Relaxed structures from a DFT study of an adlayer of cod on Al-terminated θ-CuAl2(001)

They can include metastable forms and reference structures, such as a clean host or a free molecule. Learned potentials proposed many of the starting structures, and made any amorphous part.

A slab (Al80C8Cu30H12), relaxed in rev-vdW-DF2 with the first 60 atoms held:
130
Lattice="13.5152 0 0 0 13.5152 0 0 0 27.5" pbc="T T F"
Al 2.275 0.068 6
Al 5.474 0.428 6
Al 13.447 2.275 6
Al 3.131 2.635 6
Al 7.681 2.771 6
Al 10.88 3.131 6
Al 5.338 4.978 6
Al 8.537 5.338 6
Al 13.087 5.474 6
Al 2.771 5.834 6
Al 10.744 7.681 6
Al 0.428 8.041 6
Al 4.978 8.177 6
Al 8.177 8.537 6
Al 2.635 10.384 6
Al 5.834 10.744 6
Al 10.384 10.88 6
Al 0.068 11.24 6
Al 8.041 13.087 6
Al 11.24 13.447 6
Cu 0 0 7.218
Cu 9.461 1.352 7.218
Cu 5.406 2.703 7.218
Cu 1.352 4.055 7.218
Cu 10.812 5.406 7.218
Cu 6.758 6.758 7.218
Cu 2.703 8.109 7.218
Cu 12.164 9.461 7.218
Cu 8.109 10.812 7.218
Cu 4.055 12.164 7.218
Al 3.987 0.924 8.435
Al 7.186 1.284 8.435
Al 11.736 1.419 8.435
Al 1.419 1.779 8.435
Al 9.393 3.627 8.435
Al 12.591 3.987 8.435
Al 3.627 4.122 8.435
Al 6.826 4.482 8.435
Al 1.284 6.33 8.435
Al 4.482 6.69 8.435
Al 9.033 6.826 8.435
Al 12.232 7.186 8.435
Al 6.69 9.033 8.435
Al 9.889 9.393 8.435
Al 0.924 9.529 8.435
Al 4.122 9.889 8.435
Al 12.096 11.736 8.435
Al 1.779 12.096 8.435
Al 6.33 12.232 8.435
Al 9.529 12.591 8.435
Cu 0 0 9.653
Cu 9.461 1.352 9.653
Cu 5.406 2.703 9.653
Cu 1.352 4.055 9.653
Cu 10.812 5.406 9.653
Cu 6.758 6.758 9.653
Cu 2.703 8.109 9.653
Cu 12.164 9.461 9.653
Cu 8.109 10.812 9.653
Cu 4.055 12.164 9.653
Al 2.279 0.094 10.8
Al 13.429 2.283 10.8
Al 3.119 2.626 10.803
Al 7.675 2.755 10.807
Al 10.899 3.118 10.801
Al 5.312 4.987 10.802
Al 8.522 5.301 10.812
Al 13.091 5.49 10.816
Al 2.784 5.834 10.812
Al 10.73 7.682 10.812
Al 0.424 8.025 10.816
Al 4.993 8.216 10.812
Al 8.203 8.53 10.803
Al 2.615 10.397 10.8
Al 5.84 10.763 10.809
Al 10.395 10.89 10.804
Al 0.085 11.232 10.8
Al 11.235 13.422 10.801
Al 5.516 0.418 10.895
Al 7.999 13.097 10.895
Cu -0.001 0 12.11
Cu 9.462 1.327 12.115
Cu 5.39 2.696 12.114
Cu 1.343 4.071 12.117
Cu 10.805 5.395 12.128
Cu 6.757 6.759 12.13
Cu 2.71 8.121 12.128
Cu 12.171 9.445 12.117
Cu 8.123 10.82 12.115
Cu 4.051 12.188 12.112
Al 3.841 0.975 13.046
Al 9.67 12.542 13.05
Al 11.741 1.438 13.086
Al 1.377 1.806 13.113
Al 9.354 3.625 13.064
Al 12.571 3.923 13.078
Al 3.623 4.151 13.09
Al 6.854 4.469 13.071
Al 1.244 6.353 13.088
Al 4.464 6.634 13.084
Al 9.051 6.883 13.084
Al 12.27 7.163 13.088
Al 6.658 9.048 13.071
Al 9.892 9.365 13.092
Al 0.944 9.591 13.079
Al 4.157 9.894 13.066
Al 12.134 11.711 13.112
Al 1.772 12.076 13.084
Al 7.261 1.514 13.25
Al 6.25 12 13.253
C 6.969 0.755 15.109
C 6.531 12.783 15.102
H 6.118 1.377 15.457
H 7.388 12.181 15.462
H 4.396 12.911 15.539
H 9.027 0.391 15.7
H 8.562 2.09 15.749
C 8.198 1.07 15.982
H 5.137 11.365 15.96
C 5.309 12.458 15.975
C 5.408 12.929 17.449
H 5.358 0.514 17.47
C 7.994 1.005 17.515
H 7.127 1.641 17.768
H 8.87 1.477 17.989
H 4.521 12.558 17.989
C 6.667 12.452 18.099
C 7.818 13.14 18.086
H 6.658 11.445 18.529
H 8.71 12.673 18.516

A slab (Al80C8Cu30H12), relaxed in rev-vdW-DF2 with the first 60 atoms held:
130
Lattice="13.5152 0 0 0 13.5152 0 0 0 27.5" pbc="T T F"
Al 2.275 0.068 6
Al 5.474 0.428 6
Al 13.447 2.275 6
Al 3.131 2.635 6
Al 7.681 2.771 6
Al 10.88 3.131 6
Al 5.338 4.978 6
Al 8.537 5.338 6
Al 13.087 5.474 6
Al 2.771 5.834 6
Al 10.744 7.681 6
Al 0.428 8.041 6
Al 4.978 8.177 6
Al 8.177 8.537 6
Al 2.635 10.384 6
Al 5.834 10.744 6
Al 10.384 10.88 6
Al 0.068 11.24 6
Al 8.041 13.087 6
Al 11.24 13.447 6
Cu 0 0 7.218
Cu 9.461 1.352 7.218
Cu 5.406 2.703 7.218
Cu 1.352 4.055 7.218
Cu 10.812 5.406 7.218
Cu 6.758 6.758 7.218
Cu 2.703 8.109 7.218
Cu 12.164 9.461 7.218
Cu 8.109 10.812 7.218
Cu 4.055 12.164 7.218
Al 3.987 0.924 8.435
Al 7.186 1.284 8.435
Al 11.736 1.419 8.435
Al 1.419 1.779 8.435
Al 9.393 3.627 8.435
Al 12.591 3.987 8.435
Al 3.627 4.122 8.435
Al 6.826 4.482 8.435
Al 1.284 6.33 8.435
Al 4.482 6.69 8.435
Al 9.033 6.826 8.435
Al 12.232 7.186 8.435
Al 6.69 9.033 8.435
Al 9.889 9.393 8.435
Al 0.924 9.529 8.435
Al 4.122 9.889 8.435
Al 12.096 11.736 8.435
Al 1.779 12.096 8.435
Al 6.33 12.232 8.435
Al 9.529 12.591 8.435
Cu 0 0 9.653
Cu 9.461 1.352 9.653
Cu 5.406 2.703 9.653
Cu 1.352 4.055 9.653
Cu 10.812 5.406 9.653
Cu 6.758 6.758 9.653
Cu 2.703 8.109 9.653
Cu 12.164 9.461 9.653
Cu 8.109 10.812 9.653
Cu 4.055 12.164 9.653
Al 2.281 0.099 10.797
Al 5.495 0.429 10.812
Al 13.415 2.267 10.791
Al 3.122 2.626 10.809
Al 7.699 2.787 10.807
Al 10.897 3.107 10.782
Al 5.325 4.981 10.824
Al 8.543 5.319 10.82
Al 2.78 5.823 10.811
Al 10.734 7.692 10.814
Al 0.414 8.015 10.804
Al 4.986 8.191 10.811
Al 8.2 8.528 10.809
Al 2.587 10.398 10.793
Al 5.821 10.728 10.807
Al 10.419 10.938 10.773
Al 8.034 13.097 10.803
Al 13.079 5.46 10.857
Al 0.042 11.256 10.852
Al 11.279 13.464 10.908
Cu 0.005 0.007 12.103
Cu 9.498 1.333 12.137
Cu 5.41 2.711 12.13
Cu 1.314 4.05 12.134
Cu 10.824 5.396 12.136
Cu 6.764 6.747 12.132
Cu 2.702 8.111 12.119
Cu 12.162 9.494 12.132
Cu 8.087 10.803 12.106
Cu 4.058 12.176 12.12
Al 12.477 3.693 13.02
Al 9.629 12.502 12.969
Al 3.92 0.955 13.074
Al 7.198 1.263 13.086
Al 1.422 1.772 13.09
Al 9.431 3.587 13.118
Al 3.606 4.147 13.089
Al 6.94 4.443 13.063
Al 1.234 6.35 13.081
Al 4.461 6.628 13.072
Al 9.069 6.908 13.073
Al 12.267 7.192 13.091
Al 6.645 9.036 13.083
Al 9.891 9.412 13.085
Al 0.945 9.57 13.074
Al 4.157 9.886 13.069
Al 1.784 12.068 13.06
Al 6.349 12.298 13.068
Al 12.271 11.697 13.367
Al 11.697 1.127 13.518
C 12.251 12.309 15.321
C 11.816 0.269 15.39
H 13.318 12.251 15.605
H 10.775 0.333 15.769
H 10.417 11.236 15.797
H 0.252 1.064 15.909
H 12.453 2.231 16.083
H 11.903 10.318 16.087
C 11.453 11.325 16.181
C 12.719 1.171 16.252
C 11.364 11.698 17.685
C 12.668 0.932 17.784
H 10.722 12.589 17.784
H 11.61 0.975 18.094
H 10.861 10.877 18.221
H 13.169 1.784 18.272
C 12.716 11.966 18.263
C 13.304 13.171 18.263
H 13.284 11.102 18.624
H 0.817 13.249 18.633

A slab (Al80C8Cu30H12), relaxed in rev-vdW-DF2 with the first 60 atoms held:
130
Lattice="13.5152 0 0 0 13.5152 0 0 0 27.5" pbc="T T F"
Al 2.275 0.068 6
Al 5.474 0.428 6
Al 13.447 2.275 6
Al 3.131 2.635 6
Al 7.681 2.771 6
Al 10.88 3.131 6
Al 5.338 4.978 6
Al 8.537 5.338 6
Al 13.087 5.474 6
Al 2.771 5.834 6
Al 10.744 7.681 6
Al 0.428 8.041 6
Al 4.978 8.177 6
Al 8.177 8.537 6
Al 2.635 10.384 6
Al 5.834 10.744 6
Al 10.384 10.88 6
Al 0.068 11.24 6
Al 8.041 13.087 6
Al 11.24 13.447 6
Cu 0 0 7.218
Cu 9.461 1.352 7.218
Cu 5.406 2.703 7.218
Cu 1.352 4.055 7.218
Cu 10.812 5.406 7.218
Cu 6.758 6.758 7.218
Cu 2.703 8.109 7.218
Cu 12.164 9.461 7.218
Cu 8.109 10.812 7.218
Cu 4.055 12.164 7.218
Al 3.987 0.924 8.435
Al 7.186 1.284 8.435
Al 11.736 1.419 8.435
Al 1.419 1.779 8.435
Al 9.393 3.627 8.435
Al 12.591 3.987 8.435
Al 3.627 4.122 8.435
Al 6.826 4.482 8.435
Al 1.284 6.33 8.435
Al 4.482 6.69 8.435
Al 9.033 6.826 8.435
Al 12.232 7.186 8.435
Al 6.69 9.033 8.435
Al 9.889 9.393 8.435
Al 0.924 9.529 8.435
Al 4.122 9.889 8.435
Al 12.096 11.736 8.435
Al 1.779 12.096 8.435
Al 6.33 12.232 8.435
Al 9.529 12.591 8.435
Cu 0 0 9.653
Cu 9.461 1.352 9.653
Cu 5.406 2.703 9.653
Cu 1.352 4.055 9.653
Cu 10.812 5.406 9.653
Cu 6.758 6.758 9.653
Cu 2.703 8.109 9.653
Cu 12.164 9.461 9.653
Cu 8.109 10.812 9.653
Cu 4.055 12.164 9.653
Al 2.278 0.094 10.8
Al 13.43 2.283 10.8
Al 3.12 2.626 10.803
Al 7.675 2.753 10.809
Al 10.9 3.118 10.801
Al 5.312 4.986 10.803
Al 8.522 5.3 10.812
Al 13.091 5.49 10.816
Al 2.785 5.833 10.812
Al 10.729 7.682 10.812
Al 0.424 8.025 10.816
Al 4.992 8.216 10.812
Al 8.202 8.53 10.804
Al 2.614 10.397 10.8
Al 5.839 10.762 10.808
Al 10.394 10.89 10.804
Al 0.084 11.232 10.801
Al 11.235 13.421 10.801
Al 5.516 0.417 10.895
Al 7.999 13.097 10.895
Cu -0.001 0 12.11
Cu 9.463 1.327 12.114
Cu 5.393 2.693 12.116
Cu 1.343 4.071 12.117
Cu 10.805 5.395 12.128
Cu 6.758 6.758 12.131
Cu 2.71 8.12 12.128
Cu 12.171 9.445 12.117
Cu 8.121 10.821 12.116
Cu 4.048 12.188 12.109
Al 3.841 0.974 13.044
Al 11.742 1.439 13.085
Al 1.377 1.806 13.113
Al 9.356 3.624 13.065
Al 12.571 3.923 13.078
Al 3.624 4.151 13.09
Al 6.855 4.468 13.071
Al 1.244 6.353 13.088
Al 4.464 6.633 13.084
Al 9.051 6.883 13.084
Al 12.269 7.164 13.088
Al 6.657 9.048 13.072
Al 9.891 9.366 13.092
Al 0.943 9.59 13.079
Al 4.156 9.894 13.065
Al 12.132 11.711 13.112
Al 1.771 12.075 13.083
Al 9.668 12.542 13.05
Al 7.268 1.517 13.258
Al 6.246 12 13.251
C 6.976 0.748 15.113
C 6.51 12.785 15.101
H 6.139 1.383 15.471
H 7.349 12.167 15.475
H 4.374 12.963 15.515
H 9.024 0.329 15.704
H 8.603 2.039 15.763
H 5.072 11.399 15.943
C 8.213 1.028 15.988
C 5.271 12.488 15.96
C 5.369 12.956 17.435
H 5.35 0.542 17.457
C 8.002 0.958 17.521
H 7.155 1.618 17.776
H 8.891 1.399 18.001
H 4.468 12.609 17.968
C 6.609 12.444 18.094
C 7.78 13.096 18.087
H 6.566 11.437 18.524
H 8.655 12.602 18.523

A slab (Al80C8Cu30H12), relaxed in rev-vdW-DF2 with the first 60 atoms held:
130
Lattice="13.5152 0 0 0 13.5152 0 0 0 27.5" pbc="T T F"
Al 2.275 0.068 6
Al 5.474 0.428 6
Al 13.447 2.275 6
Al 3.131 2.635 6
Al 7.681 2.771 6
Al 10.88 3.131 6
Al 5.338 4.978 6
Al 8.537 5.338 6
Al 13.087 5.474 6
Al 2.771 5.834 6
Al 10.744 7.681 6
Al 0.428 8.041 6
Al 4.978 8.177 6
Al 8.177 8.537 6
Al 2.635 10.384 6
Al 5.834 10.744 6
Al 10.384 10.88 6
Al 0.068 11.24 6
Al 8.041 13.087 6
Al 11.24 13.447 6
Cu 0 0 7.218
Cu 9.461 1.352 7.218
Cu 5.406 2.703 7.218
Cu 1.352 4.055 7.218
Cu 10.812 5.406 7.218
Cu 6.758 6.758 7.218
Cu 2.703 8.109 7.218
Cu 12.164 9.461 7.218
Cu 8.109 10.812 7.218
Cu 4.055 12.164 7.218
Al 3.987 0.924 8.435
Al 7.186 1.284 8.435
Al 11.736 1.419 8.435
Al 1.419 1.779 8.435
Al 9.393 3.627 8.435
Al 12.591 3.987 8.435
Al 3.627 4.122 8.435
Al 6.826 4.482 8.435
Al 1.284 6.33 8.435
Al 4.482 6.69 8.435
Al 9.033 6.826 8.435
Al 12.232 7.186 8.435
Al 6.69 9.033 8.435
Al 9.889 9.393 8.435
Al 0.924 9.529 8.435
Al 4.122 9.889 8.435
Al 12.096 11.736 8.435
Al 1.779 12.096 8.435
Al 6.33 12.232 8.435
Al 9.529 12.591 8.435
Cu 0 0 9.653
Cu 9.461 1.352 9.653
Cu 5.406 2.703 9.653
Cu 1.352 4.055 9.653
Cu 10.812 5.406 9.653
Cu 6.758 6.758 9.653
Cu 2.703 8.109 9.653
Cu 12.164 9.461 9.653
Cu 8.109 10.812 9.653
Cu 4.055 12.164 9.653
Al 2.286 0.078 10.814
Al 5.531 0.394 10.771
Al 13.429 2.269 10.821
Al 3.122 2.612 10.809
Al 7.691 2.778 10.802
Al 10.896 3.112 10.807
Al 5.322 4.991 10.807
Al 8.539 5.317 10.812
Al 13.09 5.486 10.824
Al 2.785 5.826 10.811
Al 10.735 7.69 10.809
Al 0.417 8.031 10.81
Al 4.992 8.224 10.793
Al 8.208 8.531 10.797
Al 2.609 10.398 10.804
Al 10.376 10.913 10.793
Al 11.216 13.43 10.783
Al 5.849 10.769 10.851
Al 0.054 11.249 10.856
Al 8.057 13.049 10.909
Cu 9.441 1.314 12.135
Cu 5.397 2.726 12.106
Cu 1.34 4.047 12.132
Cu 10.82 5.4 12.13
Cu 6.77 6.754 12.119
Cu 2.704 8.109 12.118
Cu 12.16 9.497 12.134
Cu 8.116 10.806 12.102
Cu 4.089 12.164 12.132
Cu 13.506 13.504 12.136
Al 7.095 1.185 12.97
Al 11.809 11.848 13.021
Al 4.012 0.92 13.087
Al 11.694 1.378 13.12
Al 1.507 1.742 13.072
Al 9.372 3.613 13.087
Al 12.551 3.869 13.063
Al 3.63 4.167 13.084
Al 6.893 4.463 13.068
Al 1.222 6.351 13.072
Al 4.48 6.654 13.069
Al 9.064 6.891 13.074
Al 12.255 7.205 13.09
Al 6.661 9.028 13.059
Al 9.882 9.389 13.089
Al 0.944 9.578 13.081
Al 4.163 9.866 13.074
Al 1.787 12.059 13.09
Al 6.296 12.06 13.366
Al 9.244 12.63 13.51
C 6.898 12.075 15.326
C 8.376 12.505 15.373
H 6.816 11.007 15.613
H 8.423 0.028 15.753
H 9.394 10.618 15.776
H 6.056 0.461 15.936
H 4.883 12.653 15.89
C 9.28 11.619 16.243
C 5.924 12.902 16.176
H 10.296 12.055 16.275
H 7.879 10.763 17.661
C 8.778 11.4 17.695
C 6.03 12.716 17.712
H 5.955 11.635 17.926
H 9.549 10.84 18.249
H 5.144 13.184 18.171
C 7.268 13.291 18.342
C 8.469 12.697 18.373
H 7.166 0.766 18.8
H 9.306 13.223 18.845

A slab (Al80C8Cu30H12), relaxed in rev-vdW-DF2 with the first 60 atoms held:
130
Lattice="13.5152 0 0 0 13.5152 0 0 0 27.5" pbc="T T F"
Al 2.275 0.068 6
Al 5.474 0.428 6
Al 13.447 2.275 6
Al 3.131 2.635 6
Al 7.681 2.771 6
Al 10.88 3.131 6
Al 5.338 4.978 6
Al 8.537 5.338 6
Al 13.087 5.474 6
Al 2.771 5.834 6
Al 10.744 7.681 6
Al 0.428 8.041 6
Al 4.978 8.177 6
Al 8.177 8.537 6
Al 2.635 10.384 6
Al 5.834 10.744 6
Al 10.384 10.88 6
Al 0.068 11.24 6
Al 8.041 13.087 6
Al 11.24 13.447 6
Cu 0 0 7.218
Cu 9.461 1.352 7.218
Cu 5.406 2.703 7.218
Cu 1.352 4.055 7.218
Cu 10.812 5.406 7.218
Cu 6.758 6.758 7.218
Cu 2.703 8.109 7.218
Cu 12.164 9.461 7.218
Cu 8.109 10.812 7.218
Cu 4.055 12.164 7.218
Al 3.987 0.924 8.435
Al 7.186 1.284 8.435
Al 11.736 1.419 8.435
Al 1.419 1.779 8.435
Al 9.393 3.627 8.435
Al 12.591 3.987 8.435
Al 3.627 4.122 8.435
Al 6.826 4.482 8.435
Al 1.284 6.33 8.435
Al 4.482 6.69 8.435
Al 9.033 6.826 8.435
Al 12.232 7.186 8.435
Al 6.69 9.033 8.435
Al 9.889 9.393 8.435
Al 0.924 9.529 8.435
Al 4.122 9.889 8.435
Al 12.096 11.736 8.435
Al 1.779 12.096 8.435
Al 6.33 12.232 8.435
Al 9.529 12.591 8.435
Cu 0 0 9.653
Cu 9.461 1.352 9.653
Cu 5.406 2.703 9.653
Cu 1.352 4.055 9.653
Cu 10.812 5.406 9.653
Cu 6.758 6.758 9.653
Cu 2.703 8.109 9.653
Cu 12.164 9.461 9.653
Cu 8.109 10.812 9.653
Cu 4.055 12.164 9.653
Al 2.267 0.045 10.811
Al 5.491 0.415 10.802
Al 13.416 2.287 10.797
Al 3.116 2.595 10.81
Al 7.685 2.788 10.816
Al 10.89 3.133 10.812
Al 5.324 4.98 10.814
Al 8.536 5.323 10.817
Al 13.101 5.512 10.815
Al 2.798 5.827 10.801
Al 10.729 7.694 10.807
Al 0.433 8.053 10.806
Al 4.993 8.189 10.798
Al 8.197 8.529 10.8
Al 5.83 10.722 10.803
Al 10.39 10.907 10.803
Al 8.022 13.097 10.801
Al 11.23 13.44 10.806
Al 2.596 10.397 10.892
Al 0.109 11.237 10.886
Cu 13.502 0.001 12.114
Cu 9.45 1.367 12.117
Cu 5.4 2.7 12.129
Cu 1.352 4.066 12.129
Cu 10.822 5.423 12.131
Cu 6.764 6.742 12.117
Cu 2.723 8.116 12.098
Cu 12.158 9.489 12.119
Cu 8.108 10.814 12.111
Cu 4.046 12.14 12.128
Al 4.272 9.837 13.046
Al 3.962 0.935 13.068
Al 7.163 1.222 13.078
Al 11.729 1.453 13.089
Al 1.447 1.791 13.062
Al 9.361 3.65 13.092
Al 12.574 3.934 13.084
Al 3.646 4.192 13.083
Al 6.872 4.462 13.087
Al 1.263 6.362 13.075
Al 4.484 6.679 13.097
Al 9.051 6.888 13.08
Al 12.284 7.196 13.072
Al 6.736 9.005 13.115
Al 9.877 9.373 13.087
Al 11.963 11.788 13.056
Al 6.336 12.252 13.088
Al 9.496 12.615 13.109
Al 0.875 9.415 13.167
Al 1.891 12.473 13.33
C 1.367 10.108 14.999
H 2.395 9.69 15.074
C 1.511 11.637 15.125
H 0.514 12.057 15.379
H 13.156 8.908 15.69
H 3.554 11.883 15.836
C 0.511 9.446 16.113
C 2.525 12.098 16.184
H 1.526 7.558 16.323
H 2.459 13.198 16.273
H 0.073 10.229 16.752
C 1.304 8.44 16.957
C 2.61 8.908 17.54
C 2.359 11.481 17.601
H 0.657 8.046 17.765
H 3.31 8.096 17.767
C 3.046 10.151 17.789
H 1.29 11.427 17.855
H 4.068 10.229 18.178
H 2.805 12.184 18.323

A slab (Al80C16Cu30H24), relaxed in rev-vdW-DF2 with the first 60 atoms held:
150
Lattice="13.5152 0 0 0 13.5152 0 0 0 27.5" pbc="T T F"
Al 2.275 0.068 6
Al 5.474 0.428 6
Al 13.447 2.275 6
Al 3.131 2.635 6
Al 7.681 2.771 6
Al 10.88 3.131 6
Al 5.338 4.978 6
Al 8.537 5.338 6
Al 13.087 5.474 6
Al 2.771 5.834 6
Al 10.744 7.681 6
Al 0.428 8.041 6
Al 4.978 8.177 6
Al 8.177 8.537 6
Al 2.635 10.384 6
Al 5.834 10.744 6
Al 10.384 10.88 6
Al 0.068 11.24 6
Al 8.041 13.087 6
Al 11.24 13.447 6
Cu 0 0 7.218
Cu 9.461 1.352 7.218
Cu 5.406 2.703 7.218
Cu 1.352 4.055 7.218
Cu 10.812 5.406 7.218
Cu 6.758 6.758 7.218
Cu 2.703 8.109 7.218
Cu 12.164 9.461 7.218
Cu 8.109 10.812 7.218
Cu 4.055 12.164 7.218
Al 3.987 0.924 8.435
Al 7.186 1.284 8.435
Al 11.736 1.419 8.435
Al 1.419 1.779 8.435
Al 9.393 3.627 8.435
Al 12.591 3.987 8.435
Al 3.627 4.122 8.435
Al 6.826 4.482 8.435
Al 1.284 6.33 8.435
Al 4.482 6.69 8.435
Al 9.033 6.826 8.435
Al 12.232 7.186 8.435
Al 6.69 9.033 8.435
Al 9.889 9.393 8.435
Al 0.924 9.529 8.435
Al 4.122 9.889 8.435
Al 12.096 11.736 8.435
Al 1.779 12.096 8.435
Al 6.33 12.232 8.435
Al 9.529 12.591 8.435
Cu 0 0 9.653
Cu 9.461 1.352 9.653
Cu 5.406 2.703 9.653
Cu 1.352 4.055 9.653
Cu 10.812 5.406 9.653
Cu 6.758 6.758 9.653
Cu 2.703 8.109 9.653
Cu 12.164 9.461 9.653
Cu 8.109 10.812 9.653
Cu 4.055 12.164 9.653
Al 2.272 0.038 10.807
Al 5.489 0.412 10.796
Al 3.119 2.585 10.8
Al 7.681 2.791 10.811
Al 5.325 4.978 10.802
Al 8.526 5.328 10.808
Al 13.091 5.482 10.809
Al 2.799 5.818 10.795
Al 10.717 7.695 10.796
Al 0.427 8.036 10.806
Al 4.987 8.184 10.811
Al 8.191 8.535 10.803
Al 5.832 10.721 10.81
Al 10.395 10.929 10.796
Al 8.021 13.103 10.792
Al 11.242 13.479 10.808
Al 13.399 2.285 10.873
Al 10.915 3.127 10.897
Al 2.599 10.382 10.898
Al 0.119 11.222 10.876
Cu 9.459 1.389 12.119
Cu 5.397 2.686 12.117
Cu 1.356 4.026 12.116
Cu 10.799 5.408 12.118
Cu 6.759 6.757 12.111
Cu 2.713 8.1 12.122
Cu 12.163 9.473 12.116
Cu 8.114 10.822 12.115
Cu 4.062 12.122 12.114
Cu 13.508 13.512 12.105
Al 1.541 1.722 13.035
Al 11.965 11.759 13.025
Al 4.018 0.88 13.099
Al 7.171 1.241 13.084
Al 9.241 3.689 13.054
Al 3.636 4.147 13.089
Al 6.769 4.497 13.124
Al 1.25 6.316 13.051
Al 4.479 6.629 13.083
Al 9.04 6.877 13.086
Al 12.256 7.168 13.055
Al 6.736 9.016 13.121
Al 9.877 9.362 13.088
Al 4.263 9.822 13.058
Al 6.343 12.271 13.085
Al 9.478 12.622 13.097
Al 12.628 4.092 13.181
Al 1.851 12.287 13.232
Al 11.616 1.068 13.326
Al 0.836 9.249 13.275
C 11.946 1.886 15.144
C 12.365 3.377 15.071
C 1.081 10.039 15.126
C 1.506 11.53 15.083
H 11.513 4.005 15.407
H 0.629 12.135 15.39
H 12.823 1.309 15.498
H 1.925 9.436 15.518
H 9.824 1.993 15.639
H 0.924 3.067 15.637
H 0.442 4.761 15.609
H 12.51 10.391 15.623
H 3.619 11.434 15.619
H 13.001 8.705 15.759
C 0.093 3.751 15.902
H 2.853 12.993 15.94
C 13.339 9.74 15.965
C 2.687 11.9 15.995
H 10.613 0.484 16.11
C 10.758 1.58 16.069
C 13.441 3.763 17.441
C 10.889 2.122 17.516
H 10.82 3.222 17.486
C 13.473 9.872 17.502
C 2.521 11.495 17.483
H 2.581 10.397 17.558
H 12.567 4.394 17.683
H 0.822 9.264 17.822
H 0.804 4.276 17.868
H 12.583 9.407 17.957
C 0.087 11.281 18.014
H 3.375 11.902 18.048
C 1.226 11.986 18.046
H 10.025 1.763 18.099
C 13.308 2.409 18.082
C 12.174 1.7 18.153
H 12.682 11.754 18.373
H 1.201 13.016 18.418
H 0.706 1.984 18.511
H 12.195 0.713 18.627

A slab (Al80C16Cu30H24), relaxed in rev-vdW-DF2 with the first 60 atoms held:
150
Lattice="13.5152 0 0 0 13.5152 0 0 0 27.5" pbc="T T F"
Al 2.275 0.068 6
Al 5.474 0.428 6
Al 13.447 2.275 6
Al 3.131 2.635 6
Al 7.681 2.771 6
Al 10.88 3.131 6
Al 5.338 4.978 6
Al 8.537 5.338 6
Al 13.087 5.474 6
Al 2.771 5.834 6
Al 10.744 7.681 6
Al 0.428 8.041 6
Al 4.978 8.177 6
Al 8.177 8.537 6
Al 2.635 10.384 6
Al 5.834 10.744 6
Al 10.384 10.88 6
Al 0.068 11.24 6
Al 8.041 13.087 6
Al 11.24 13.447 6
Cu 0 0 7.218
Cu 9.461 1.352 7.218
Cu 5.406 2.703 7.218
Cu 1.352 4.055 7.218
Cu 10.812 5.406 7.218
Cu 6.758 6.758 7.218
Cu 2.703 8.109 7.218
Cu 12.164 9.461 7.218
Cu 8.109 10.812 7.218
Cu 4.055 12.164 7.218
Al 3.987 0.924 8.435
Al 7.186 1.284 8.435
Al 11.736 1.419 8.435
Al 1.419 1.779 8.435
Al 9.393 3.627 8.435
Al 12.591 3.987 8.435
Al 3.627 4.122 8.435
Al 6.826 4.482 8.435
Al 1.284 6.33 8.435
Al 4.482 6.69 8.435
Al 9.033 6.826 8.435
Al 12.232 7.186 8.435
Al 6.69 9.033 8.435
Al 9.889 9.393 8.435
Al 0.924 9.529 8.435
Al 4.122 9.889 8.435
Al 12.096 11.736 8.435
Al 1.779 12.096 8.435
Al 6.33 12.232 8.435
Al 9.529 12.591 8.435
Cu 0 0 9.653
Cu 9.461 1.352 9.653
Cu 5.406 2.703 9.653
Cu 1.352 4.055 9.653
Cu 10.812 5.406 9.653
Cu 6.758 6.758 9.653
Cu 2.703 8.109 9.653
Cu 12.164 9.461 9.653
Cu 8.109 10.812 9.653
Cu 4.055 12.164 9.653
Al 2.279 0.075 10.813
Al 5.501 0.413 10.796
Al 13.421 2.287 10.797
Al 3.131 2.633 10.812
Al 7.687 2.777 10.814
Al 10.894 3.127 10.803
Al 8.535 5.313 10.809
Al 13.097 5.518 10.796
Al 10.723 7.696 10.792
Al 0.428 8.068 10.801
Al 4.977 8.153 10.804
Al 8.192 8.522 10.796
Al 5.823 10.697 10.801
Al 10.384 10.9 10.811
Al 8.027 13.088 10.802
Al 11.23 13.437 10.809
Al 5.303 4.974 10.893
Al 2.822 5.814 10.873
Al 2.587 10.395 10.873
Al 0.103 11.235 10.897
Cu 9.461 1.351 12.112
Cu 5.409 2.697 12.13
Cu 1.353 4.064 12.119
Cu 10.816 5.413 12.115
Cu 6.768 6.716 12.111
Cu 2.695 8.106 12.1
Cu 12.16 9.496 12.118
Cu 8.101 10.796 12.117
Cu 4.058 12.133 12.116
Cu 13.504 13.513 12.12
Al 1.15 6.352 13.019
Al 4.245 9.824 13.033
Al 3.954 0.901 13.059
Al 7.18 1.224 13.084
Al 11.742 1.467 13.087
Al 1.439 1.755 13.059
Al 9.433 3.611 13.119
Al 12.578 3.951 13.087
Al 6.96 4.419 13.061
Al 9.045 6.864 13.084
Al 12.18 7.213 13.094
Al 6.719 8.988 13.098
Al 9.873 9.35 13.084
Al 11.947 11.795 13.056
Al 6.339 12.256 13.089
Al 9.476 12.605 13.122
Al 4.54 6.825 13.187
Al 1.817 12.196 13.19
Al 3.519 3.79 13.324
Al 0.802 9.174 13.316
C 4.174 6.118 15.053
C 1.121 9.964 15.148
C 1.55 11.452 15.069
C 3.736 4.635 15.157
H 3.294 6.739 15.317
H 0.693 12.064 15.412
H 1.982 9.359 15.504
H 3.69 11.359 15.489
H 4.565 4.043 15.598
H 1.637 5.015 15.563
H 6.268 6.02 15.658
H 2.126 3.347 15.844
H 5.527 7.612 15.846
H 12.582 10.329 15.753
H 13.072 8.639 15.867
C 2.778 11.821 15.917
H 2.942 12.914 15.857
C 2.456 4.395 15.98
C 5.336 6.529 15.972
C 13.423 9.673 16.052
C 2.699 11.407 17.409
C 2.537 4.65 17.506
C 5.115 6.237 17.479
H 2.753 10.307 17.471
H 5.155 5.147 17.636
C 0.13 9.803 17.579
H 1.007 9.187 17.847
H 3.382 4.063 17.905
C 2.66 6.092 17.921
H 3.591 11.802 17.923
H 1.626 4.227 17.961
H 5.956 6.674 18.043
C 3.808 6.783 17.958
H 12.779 9.344 18.084
C 0.3 11.209 18.088
C 1.446 11.904 18.055
H 1.732 6.597 18.212
H 3.786 7.834 18.268
H 1.455 12.929 18.441
H 12.925 11.687 18.509
